Relaxed surfaces of AlCu2ZnPt4 (Cmmm)

Miller indices refer to the conventional cell with roughly a = 5.7 Å, b = 6.9 Å, c = 5.7 Å. A slab's termination, or an adsorbate's site, needn't be the most stable one. Unless it was free, the lattice is the bulk crystal's, which may come from another functional.

A (110) slab (3 Al, 6 Cu, 12 Pt and 3 Zn atoms), relaxed in r2SCAN with the first 8 atoms held:
24
Lattice="4.4531 0 0 0 5.6601 0 0 0 25.1417" pbc="T T F"
Cu 0.932 0 11.479
Pt 3.158 1.407 11.479
Zn 0.932 2.83 11.479
Pt 3.158 4.253 11.479
Al 2.727 0 13.663
Pt 0.5 1.407 13.663
Cu 2.727 2.83 13.663
Pt 0.5 4.253 13.663
Cu 1.664 0 7.038
Zn 1.676 2.83 7.041
Pt 3.885 1.391 7.227
Pt 3.885 4.269 7.227
Al 3.627 0 9.328
Pt 1.419 1.405 9.28
Cu 3.636 2.83 9.337
Pt 1.419 4.255 9.28
Cu 0.046 0 15.839
Pt 2.268 1.412 15.838
Zn 0.054 2.83 15.845
Pt 2.268 4.248 15.838
Al 1.899 0 17.986
Pt 4.144 1.415 17.988
Pt 4.144 4.245 17.988
Cu 1.906 2.83 18.088

A (011) slab (5 Al, 10 Cu, 20 Pt and 5 Zn atoms), relaxed in r2SCAN:
40
Lattice="5.6545 0 0 0 8.9098 0 0 0 22.9754" pbc="T T F"
Cu 0 3.433 7.041
Zn 2.827 3.45 7.023
Cu 0 7.902 7.061
Pt 1.407 1.183 7.192
Pt 4.248 1.183 7.192
Pt 1.396 5.679 7.198
Pt 4.258 5.679 7.198
Al 2.827 7.914 7.192
Zn 0 0.903 9.334
Cu 2.827 0.899 9.331
Pt 1.416 3.146 9.283
Pt 4.238 3.146 9.283
Al 0 5.338 9.305
Cu 2.827 5.354 9.318
Pt 1.405 7.578 9.317
Pt 4.25 7.578 9.317
Pt 1.414 0.438 11.506
Pt 4.24 0.438 11.506
Cu 0 2.657 11.488
Al 2.827 2.657 11.488
Pt 1.414 4.876 11.47
Pt 4.24 4.876 11.47
Cu 0 7.112 11.488
Zn 2.827 7.112 11.488
Zn 0 4.412 13.641
Cu 2.827 4.415 13.644
Pt 1.416 2.168 13.693
Pt 4.238 2.168 13.693
Pt 1.405 6.646 13.659
Pt 4.25 6.646 13.659
Al 0 8.886 13.671
Cu 2.827 8.87 13.657
Pt 1.407 4.131 15.783
Pt 4.248 4.131 15.783
Al 2.827 6.31 15.784
Pt 1.396 8.545 15.778
Pt 4.258 8.545 15.778
Cu 0 1.881 15.934
Cu 0 6.322 15.915
Zn 2.827 1.865 15.952

A (021) slab (8 Al, 16 Cu, 32 Pt and 8 Zn atoms), relaxed in r2SCAN:
64
Lattice="5.6545 0 0 0 13.2474 0 0 0 25.9799" pbc="T T F"
Cu 0 10.401 7.273
Zn 2.827 10.358 7.325
Pt 1.398 2.047 7.979
Pt 4.256 2.047 7.979
Pt 1.391 8.418 8.048
Pt 4.263 8.418 8.048
Cu 0 6.353 8.438
Cu 2.827 0.053 8.553
Al 2.827 6.422 8.577
Al 0 0.13 8.758
Pt 1.401 11.284 9.218
Pt 4.253 11.284 9.218
Pt 1.415 4.44 9.274
Pt 4.24 4.44 9.274
Zn 2.827 2.339 10.105
Cu 0 2.386 10.131
Zn 0 9.119 10.098
Cu 2.827 9.126 10.083
Pt 1.405 6.922 10.68
Pt 4.249 6.922 10.68
Pt 1.421 0.257 10.949
Pt 4.234 0.257 10.949
Al 0 4.82 11.435
Cu 2.827 4.822 11.467
Cu 0 11.383 11.474
Al 2.827 11.393 11.491
Pt 1.419 2.745 12.307
Pt 4.236 2.745 12.307
Pt 1.418 9.34 12.291
Pt 4.236 9.34 12.291
Cu 0 7.2 12.871
Zn 2.827 7.202 12.865
Zn 0 0.685 13.114
Cu 2.827 0.686 13.109
Pt 1.409 5.142 13.673
Pt 4.246 5.142 13.673
Pt 1.409 11.793 13.688
Pt 4.245 11.793 13.688
Cu 0 3.064 14.513
Al 2.827 3.066 14.545
Al 0 9.74 14.489
Cu 2.827 9.75 14.506
Pt 1.406 7.629 15.031
Pt 4.248 7.629 15.031
Pt 1.422 0.964 15.3
Pt 4.232 0.964 15.3
Cu 2.827 5.5 15.849
Zn 0 5.548 15.875
Cu 0 12.007 15.897
Zn 2.827 12.015 15.882
Pt 1.412 3.447 16.706
Pt 4.242 3.447 16.706
Pt 1.426 9.849 16.762
Pt 4.228 9.849 16.762
Al 2.827 7.757 17.222
Al 0 1.464 17.403
Cu 0 7.834 17.427
Cu 2.827 1.534 17.542
Pt 1.436 12.715 17.932
Pt 4.218 12.715 17.932
Pt 1.429 5.839 18.001
Pt 4.225 5.839 18.001
Cu 2.827 10.733 18.707
Zn 0 10.776 18.655

A (001) slab (6 Al, 12 Cu, 24 Pt and 6 Zn atoms), relaxed in r2SCAN:
48
Lattice="5.6545 0 0 0 6.881 0 0 0 31.2003" pbc="T T F"
Cu 0 0 7.147
Zn 2.827 0 7.246
Pt 1.384 1.631 8.566
Pt 4.27 1.631 8.566
Pt 1.384 5.25 8.566
Pt 4.27 5.25 8.566
Al 2.827 3.44 9.727
Cu 0 3.44 9.772
Al 0 0 10.016
Cu 2.827 0 10.033
Pt 1.415 1.829 11.359
Pt 4.239 1.829 11.359
Pt 1.415 5.052 11.359
Pt 4.239 5.052 11.359
Cu 0 0 12.665
Zn 2.827 0 12.678
Zn 0 3.44 12.858
Cu 2.827 3.44 12.862
Pt 1.416 1.647 14.197
Pt 4.239 1.647 14.197
Pt 1.416 5.234 14.197
Pt 4.239 5.234 14.197
Cu 0 3.44 15.524
Al 2.827 3.44 15.543
Al 0 0 15.658
Cu 2.827 0 15.677
Pt 1.411 1.793 17.003
Pt 4.243 1.793 17.003
Pt 1.411 5.088 17.003
Pt 4.243 5.088 17.003
Cu 0 0 18.338
Zn 2.827 0 18.342
Zn 0 3.44 18.522
Cu 2.827 3.44 18.535
Pt 1.412 1.612 19.842
Pt 4.243 1.612 19.842
Pt 1.412 5.269 19.842
Pt 4.243 5.269 19.842
Cu 0 3.44 21.167
Al 2.827 3.44 21.184
Cu 2.827 0 21.428
Al 0 0 21.473
Pt 1.443 1.809 22.634
Pt 4.212 1.809 22.634
Pt 1.443 5.072 22.634
Pt 4.212 5.072 22.634
Zn 0 3.44 23.954
Cu 2.827 3.44 24.053

A (011) slab (4 Al, 8 Cu, 16 Pt and 4 Zn atoms), relaxed in RPBE:
32
Lattice="5.7281 0 0 0 9.0905 0 0 0 20.9142" pbc="T T F"
Cu 0 3.514 6.988
Zn 2.864 3.538 6.973
Cu 0 8.072 7.035
Pt 1.427 1.217 7.162
Pt 4.301 1.217 7.162
Al 2.864 8.087 7.213
Pt 1.41 5.81 7.27
Pt 4.318 5.81 7.27
Cu 2.864 0.973 9.345
Pt 1.433 3.282 9.275
Pt 4.295 3.282 9.275
Zn 0 0.972 9.357
Pt 1.416 7.773 9.354
Pt 4.312 7.773 9.354
Al 0 5.489 9.451
Cu 2.864 5.514 9.452
Cu 0 2.692 11.462
Al 2.864 2.718 11.463
Pt 1.448 0.434 11.56
Pt 4.28 0.434 11.56
Pt 1.431 4.924 11.639
Pt 4.297 4.924 11.639
Cu 0 7.234 11.57
Zn 2.864 7.235 11.557
Pt 1.454 2.397 13.644
Pt 4.274 2.397 13.644
Al 0 0.119 13.702
Pt 1.437 6.989 13.752
Pt 4.291 6.989 13.752
Cu 2.864 0.134 13.879
Zn 0 4.668 13.941
Cu 2.864 4.693 13.926

A (011) slab with H added as an adsorbate (4 Al, 8 Cu, 1 H, 16 Pt and 4 Zn atoms), relaxed in RPBE with the first 16 atoms held:
33
Lattice="5.7281 0 0 0 9.0905 0 0 0 20.9142" pbc="T T F"
Cu 0 3.514 5.738
Zn 2.864 3.538 5.723
Cu 0 8.072 5.785
Pt 1.427 1.217 5.912
Pt 4.301 1.217 5.912
Pt 1.41 5.81 6.02
Pt 4.318 5.81 6.02
Al 2.864 8.087 5.963
Pt 1.433 3.282 8.025
Pt 4.295 3.282 8.025
Zn 0 0.972 8.107
Cu 2.864 0.973 8.095
Pt 1.416 7.773 8.104
Pt 4.312 7.773 8.104
Al 0 5.489 8.201
Cu 2.864 5.514 8.202
Cu 0 2.721 10.202
Al 2.864 2.749 10.198
Pt 1.45 0.46 10.307
Pt 4.278 0.459 10.307
Cu 0 7.267 10.325
Zn 2.864 7.255 10.335
Pt 1.432 4.958 10.391
Pt 4.295 4.958 10.392
Pt 1.458 2.465 12.371
Pt 4.27 2.465 12.371
Al 0 0.222 12.456
Cu 2.864 0.214 12.634
Pt 1.394 7.061 12.56
Pt 4.334 7.061 12.56
Zn 0 4.712 12.693
Cu 2.864 4.758 12.668
H 2.863 7.411 13.512

A (011) slab with H added as an adsorbate (4 Al, 8 Cu, 1 H, 16 Pt and 4 Zn atoms), relaxed in RPBE with the first 16 atoms held:
33
Lattice="5.7281 0 0 0 9.0905 0 0 0 20.9142" pbc="T T F"
Cu 0 3.514 5.738
Zn 2.864 3.538 5.723
Cu 0 8.072 5.785
Pt 1.427 1.217 5.912
Pt 4.301 1.217 5.912
Pt 1.41 5.81 6.02
Pt 4.318 5.81 6.02
Al 2.864 8.087 5.963
Pt 1.433 3.282 8.025
Pt 4.295 3.282 8.025
Zn 0 0.972 8.107
Cu 2.864 0.973 8.095
Pt 1.416 7.773 8.104
Pt 4.312 7.773 8.104
Al 0 5.489 8.201
Cu 2.864 5.514 8.202
Cu 0.013 2.733 10.223
Al 2.867 2.747 10.218
Pt 1.443 0.495 10.327
Pt 4.279 0.466 10.309
Zn 2.857 7.282 10.303
Cu 5.727 7.272 10.314
Pt 4.283 4.945 10.397
Pt 1.427 4.971 10.372
Pt 1.476 2.413 12.447
Pt 4.302 2.387 12.393
Al 5.726 0.126 12.454
Pt 1.432 7.007 12.488
Pt 4.284 6.991 12.49
Cu 2.878 0.138 12.635
Cu 2.865 4.703 12.715
Zn 5.715 4.689 12.667
H 2.013 3.32 13.726

A (011) slab with OH added as an adsorbate (4 Al, 8 Cu, 1 H, 1 O, 16 Pt and 4 Zn atoms), relaxed in RPBE with the first 16 atoms held:
34
Lattice="5.7281 0 0 0 9.0905 0 0 0 20.9142" pbc="T T F"
Cu 0 3.514 5.738
Zn 2.864 3.538 5.723
Cu 0 8.072 5.785
Pt 1.427 1.217 5.912
Pt 4.301 1.217 5.912
Pt 1.41 5.81 6.02
Pt 4.318 5.81 6.02
Al 2.864 8.087 5.963
Pt 1.433 3.282 8.025
Pt 4.295 3.282 8.025
Zn 0 0.972 8.107
Cu 2.864 0.973 8.095
Pt 1.416 7.773 8.104
Pt 4.312 7.773 8.104
Al 0 5.489 8.201
Cu 2.864 5.514 8.202
Al 2.861 2.702 10.172
Cu 5.724 2.692 10.183
Cu 0 7.242 10.292
Zn 2.862 7.256 10.266
Pt 1.428 0.428 10.368
Pt 4.309 0.422 10.388
Pt 1.432 4.93 10.372
Pt 4.292 4.938 10.376
Pt 1.459 2.49 12.333
Pt 4.244 2.505 12.322
Pt 1.443 7.018 12.435
Pt 4.275 6.996 12.434
Cu 2.852 0.191 12.609
Al 0.009 0.222 12.72
Zn 0.001 4.728 12.67
Cu 2.848 4.761 12.689
O 5.478 0.257 14.468
H 0.304 8.818 15.062

A (110) slab (2 Al, 4 Cu, 8 Pt and 2 Zn atoms), relaxed in RPBE with the first 8 atoms held:
16
Lattice="4.5428 0 0 0 5.7361 0 0 0 20.8894" pbc="T T F"
Cu 1.669 0 5.78
Zn 1.687 2.868 5.786
Pt 3.933 1.404 5.953
Pt 3.933 4.332 5.953
Al 3.611 0 8.083
Pt 1.34 1.422 8.083
Cu 3.611 2.868 8.083
Pt 1.34 4.314 8.083
Cu 0.825 0 10.292
Pt 3.097 1.43 10.284
Zn 0.84 2.868 10.297
Pt 3.097 4.306 10.284
Al 2.655 0 12.443
Pt 0.407 1.431 12.488
Pt 0.407 4.305 12.488
Cu 2.669 2.868 12.596

A (110) slab (2 Al, 4 Cu, 8 Pt and 2 Zn atoms), relaxed in RPBE with the first 8 atoms held:
16
Lattice="4.5428 0 0 0 5.7361 0 0 0 20.8894" pbc="T T F"
Cu 2.725 2.868 5.779
Al 2.711 0 5.925
Pt 0.465 1.431 5.887
Pt 0.465 4.305 5.887
Cu 0.874 0 8.083
Pt 3.146 1.422 8.083
Zn 0.874 2.868 8.083
Pt 3.146 4.314 8.083
Al 3.663 0 10.252
Pt 1.412 1.42 10.317
Cu 3.674 2.868 10.257
Pt 1.412 4.316 10.317
Pt 3.949 1.403 12.398
Pt 3.949 4.333 12.398
Cu 1.682 0 12.614
Zn 1.699 2.868 12.605

A (110) slab with H added as an adsorbate (4 Al, 8 Cu, 1 H, 16 Pt and 4 Zn atoms), relaxed in RPBE with the first 16 atoms held:
33
Lattice="4.5428 5.7361 0 -4.5428 5.7361 0 0 0 20.8894" pbc="T T F"
Zn 1.687 2.868 5.786
Cu -2.874 5.736 5.78
Cu 1.669 5.736 5.78
Zn 1.687 8.604 5.786
Pt -0.609 1.404 5.953
Pt -0.609 4.332 5.953
Pt -0.609 7.14 5.953
Pt -0.609 10.068 5.953
Cu -0.931 2.868 8.083
Pt -3.203 4.314 8.083
Pt 1.34 4.314 8.083
Al -0.931 5.736 8.083
Al 3.611 5.736 8.083
Pt -3.203 7.158 8.083
Pt 1.34 7.158 8.083
Cu -0.931 8.604 8.083
Zn 0.844 2.868 10.313
Pt -1.429 4.306 10.293
Pt 3.11 4.3 10.283
Cu 0.842 5.721 10.287
Cu -3.701 5.751 10.286
Pt -1.432 7.172 10.283
Pt 3.114 7.166 10.293
Zn 0.856 8.604 10.276
Al -1.821 5.74 12.445
Al 2.723 5.732 12.444
Pt 0.478 1.404 12.545
Pt 0.478 4.331 12.545
Pt 0.466 7.166 12.457
Pt 0.466 10.042 12.456
Cu -1.821 2.868 12.593
Cu -1.79 8.604 12.62
H 0.853 2.867 13.512

A (110) slab with H added as an adsorbate (4 Al, 8 Cu, 1 H, 16 Pt and 4 Zn atoms), relaxed in RPBE with the first 16 atoms held:
33
Lattice="4.5428 5.7361 0 -4.5428 5.7361 0 0 0 20.8894" pbc="T T F"
Cu -1.818 2.868 5.779
Cu -1.818 8.604 5.779
Pt 0.465 1.431 5.887
Pt 0.465 4.305 5.887
Al -1.832 5.736 5.925
Al 2.711 5.736 5.925
Pt 0.465 7.167 5.887
Pt 0.465 10.041 5.887
Zn 0.874 2.868 8.083
Pt -1.397 4.314 8.083
Pt 3.146 4.314 8.083
Cu -3.668 5.736 8.083
Cu 0.874 5.736 8.083
Pt -1.397 7.158 8.083
Pt 3.146 7.158 8.083
Zn 0.874 8.604 8.083
Al -0.91 5.736 10.242
Cu -0.898 2.861 10.258
Pt -3.166 4.312 10.314
Pt 1.392 4.319 10.312
Al 3.643 5.736 10.268
Pt -3.166 7.16 10.314
Pt 1.392 7.153 10.312
Cu -0.898 8.611 10.258
Pt -0.644 1.432 12.445
Pt -0.634 4.332 12.379
Pt -0.634 7.14 12.379
Pt -0.644 10.04 12.445
Zn 1.649 2.86 12.609
Cu -2.897 5.736 12.603
Cu 1.614 5.736 12.641
Zn 1.649 8.612 12.609
H 3.471 5.736 13.45

A (110) slab with OH added as an adsorbate (4 Al, 8 Cu, 1 H, 1 O, 16 Pt and 4 Zn atoms), relaxed in RPBE with the first 16 atoms held:
34
Lattice="4.5428 5.7361 0 -4.5428 5.7361 0 0 0 20.8894" pbc="T T F"
Zn 1.687 2.868 5.786
Cu -2.874 5.736 5.78
Cu 1.669 5.736 5.78
Zn 1.687 8.604 5.786
Pt -0.609 1.404 5.953
Pt -0.609 4.332 5.953
Pt -0.609 7.14 5.953
Pt -0.609 10.068 5.953
Cu -0.931 2.868 8.083
Pt -3.203 4.314 8.083
Pt 1.34 4.314 8.083
Al -0.931 5.736 8.083
Al 3.611 5.736 8.083
Pt -3.203 7.158 8.083
Pt 1.34 7.158 8.083
Cu -0.931 8.604 8.083
Zn 0.818 2.855 10.246
Pt -1.461 4.311 10.273
Pt 3.072 4.319 10.298
Cu -3.737 5.745 10.267
Cu 0.822 5.744 10.277
Pt -1.437 7.181 10.287
Zn 0.828 8.608 10.286
Pt 3.055 7.16 10.376
Pt 0.508 1.462 12.44
Pt 0.421 4.281 12.413
Al -1.886 5.729 12.429
Pt 0.282 7.148 12.464
Pt 0.426 10.065 12.462
Cu -1.852 2.961 12.596
Al 2.755 5.692 12.576
Cu -1.856 8.668 12.613
O 2.18 6.659 14.022
H 1.756 6.231 14.784

A (110) slab with OH added as an adsorbate (4 Al, 8 Cu, 1 H, 1 O, 16 Pt and 4 Zn atoms), relaxed in RPBE with the first 16 atoms held:
34
Lattice="4.5428 5.7361 0 -4.5428 5.7361 0 0 0 20.8894" pbc="T T F"
Zn 1.687 2.868 5.786
Cu -2.874 5.736 5.78
Cu 1.669 5.736 5.78
Zn 1.687 8.604 5.786
Pt -0.609 1.404 5.953
Pt -0.609 4.332 5.953
Pt -0.609 7.14 5.953
Pt -0.609 10.068 5.953
Cu -0.931 2.868 8.083
Pt -3.203 4.314 8.083
Pt 1.34 4.314 8.083
Al -0.931 5.736 8.083
Al 3.611 5.736 8.083
Pt -3.203 7.158 8.083
Pt 1.34 7.158 8.083
Cu -0.931 8.604 8.083
Pt 3.092 4.321 10.248
Zn 0.826 8.588 10.246
Zn 0.829 2.87 10.296
Pt -1.475 4.321 10.313
Cu 0.809 5.738 10.273
Cu -3.714 5.75 10.289
Pt -1.477 7.157 10.344
Pt 3.11 7.183 10.295
Al 2.634 5.726 12.426
Pt 0.466 7.19 12.448
Pt 0.375 10.003 12.401
Pt 0.282 1.403 12.49
Pt 0.412 4.321 12.479
Cu -1.89 8.677 12.518
Cu -1.88 2.92 12.603
Al -1.786 5.716 12.607
O -2.523 6.373 14.134
H -2.053 7.04 14.662

A (110) slab with OH added as an adsorbate (4 Al, 8 Cu, 1 H, 1 O, 16 Pt and 4 Zn atoms), relaxed in RPBE with the first 16 atoms held:
34
Lattice="4.5428 5.7361 0 -4.5428 5.7361 0 0 0 20.8894" pbc="T T F"
Zn 1.687 2.868 5.786
Cu -2.874 5.736 5.78
Cu 1.669 5.736 5.78
Zn 1.687 8.604 5.786
Pt -0.609 1.404 5.953
Pt -0.609 4.332 5.953
Pt -0.609 7.14 5.953
Pt -0.609 10.068 5.953
Cu -0.931 2.868 8.083
Pt -3.203 4.314 8.083
Pt 1.34 4.314 8.083
Al -0.931 5.736 8.083
Al 3.611 5.736 8.083
Pt -3.203 7.158 8.083
Pt 1.34 7.158 8.083
Cu -0.931 8.604 8.083
Zn 0.818 2.88 10.249
Zn 0.818 8.592 10.249
Pt 3.087 4.305 10.267
Cu -3.725 5.736 10.27
Cu 0.798 5.736 10.259
Pt 3.087 7.167 10.267
Pt -1.49 4.321 10.362
Pt -1.49 7.151 10.362
Pt 0.404 1.445 12.413
Pt 0.506 4.292 12.426
Al 2.702 5.736 12.433
Pt 0.506 7.18 12.426
Pt 0.404 10.027 12.413
Cu -1.821 2.871 12.605
Cu -1.821 8.601 12.605
Al -1.781 5.736 12.724
O -1.858 5.736 14.488
H -2.713 5.736 14.944
